Relaxed structures: P42/nmc HfO2(001) on R-3m Sr3V2O8(01-12)

6 cells of HfO2(001) on 2 of Sr3V2O8(01-12), with [100] along [01-1-1]; the film is strained by +4.4% and +4.3% in the plane and −1.6% along its normal. The learned potential PET-MAD placed the film on the substrate, for up to three pairs of terminations. DFT then relaxed up to 6 Å on each side of the interface, with the rest of the substrate held and the rest of the film rigid, and the same atoms of each slab alone.

The strained slab of P42/nmc HfO2(001) alone (42 Hf and 84 O atoms), relaxed in r2SCAN+rVV10:
126
Lattice="0 7.4446 0 -11.1574 0 0 0 0 30.72" pbc="T T F"
O -9.323 1.754 6.605
O -5.604 1.754 6.605
O -1.885 1.754 6.605
O -9.323 5.476 6.605
O -5.604 5.477 6.605
O -1.885 5.476 6.605
Hf -9.323 3.547 7.412
Hf -5.604 3.547 7.412
Hf -1.885 3.547 7.412
Hf -9.323 7.27 7.412
Hf -5.604 7.27 7.412
Hf -1.885 7.27 7.412
O -7.465 0.111 8.187
O -3.746 0.112 8.187
O -0.026 0.111 8.187
O -7.465 3.834 8.187
O -3.745 3.833 8.187
O -0.026 3.834 8.187
O -9.333 2.578 9.315
O -5.614 2.579 9.316
O -1.894 2.578 9.315
O -9.333 6.301 9.315
O -5.614 6.301 9.315
O -1.894 6.301 9.315
Hf -7.443 2.847 10.127
Hf -3.724 2.847 10.127
Hf -0.005 2.847 10.127
Hf -7.443 6.57 10.127
Hf -3.724 6.57 10.127
Hf -0.005 6.57 10.127
O -7.712 0.96 10.98
O -3.993 0.96 10.981
O -0.274 0.96 10.981
O -7.712 4.682 10.981
O -3.993 4.682 10.98
O -0.274 4.682 10.981
O -9.986 2.83 11.915
O -6.268 2.83 11.915
O -2.548 2.83 11.915
O -9.987 6.552 11.915
O -6.267 6.552 11.915
O -2.548 6.552 11.915
Hf -10.34 0.967 12.826
Hf -6.621 0.967 12.826
Hf -2.902 0.967 12.826
Hf -10.34 4.69 12.826
Hf -6.621 4.69 12.826
Hf -2.902 4.69 12.826
O -8.48 0.969 13.818
O -4.761 0.969 13.818
O -1.042 0.969 13.818
O -8.48 4.691 13.818
O -4.761 4.691 13.818
O -1.042 4.691 13.818
O -10.338 2.828 14.368
O -6.619 2.828 14.368
O -2.9 2.828 14.368
O -10.338 6.551 14.368
O -6.619 6.551 14.368
O -2.9 6.551 14.368
Hf -8.479 2.825 15.362
Hf -4.759 2.825 15.362
Hf -1.04 2.825 15.362
Hf -8.479 6.548 15.362
Hf -4.759 6.548 15.362
Hf -1.04 6.548 15.362
O -8.478 0.966 16.354
O -4.758 0.966 16.354
O -1.039 0.966 16.354
O -8.478 4.688 16.354
O -4.758 4.688 16.354
O -1.039 4.688 16.354
O -10.34 2.827 16.904
O -6.621 2.827 16.904
O -2.902 2.827 16.904
O -10.34 6.549 16.904
O -6.621 6.549 16.904
O -2.902 6.549 16.904
Hf -10.34 0.967 17.896
Hf -6.621 0.967 17.896
Hf -2.902 0.967 17.896
Hf -10.34 4.69 17.896
Hf -6.621 4.69 17.896
Hf -2.902 4.69 17.896
O -8.479 0.616 18.809
O -4.76 0.616 18.809
O -1.041 0.616 18.809
O -8.479 4.338 18.809
O -4.76 4.338 18.809
O -1.041 4.338 18.809
O -10.327 2.052 19.751
O -6.607 2.052 19.751
O -2.888 2.052 19.751
O -10.327 5.774 19.751
O -6.607 5.774 19.751
O -2.888 5.774 19.751
Hf -8.495 1.776 20.608
Hf -4.776 1.776 20.608
Hf -1.056 1.776 20.608
Hf -8.495 5.498 20.608
Hf -4.776 5.498 20.608
Hf -1.056 5.498 20.608
O -8.23 3.67 21.422
O -4.511 3.67 21.422
O -0.792 3.67 21.422
O -8.23 7.392 21.422
O -4.511 7.392 21.422
O -0.792 7.392 21.422
O -9.512 1.799 22.544
O -5.793 1.799 22.544
O -2.074 1.799 22.544
O -9.512 5.521 22.544
O -5.793 5.521 22.544
O -2.074 5.521 22.544
Hf -9.235 3.659 23.321
Hf -5.516 3.659 23.321
Hf -1.797 3.659 23.321
Hf -9.235 7.381 23.321
Hf -5.516 7.381 23.321
Hf -1.797 7.381 23.321
O -11.15 3.657 24.134
O -7.431 3.657 24.134
O -3.712 3.657 24.134
O -11.15 7.38 24.134
O -7.431 7.38 24.134
O -3.712 7.38 24.134
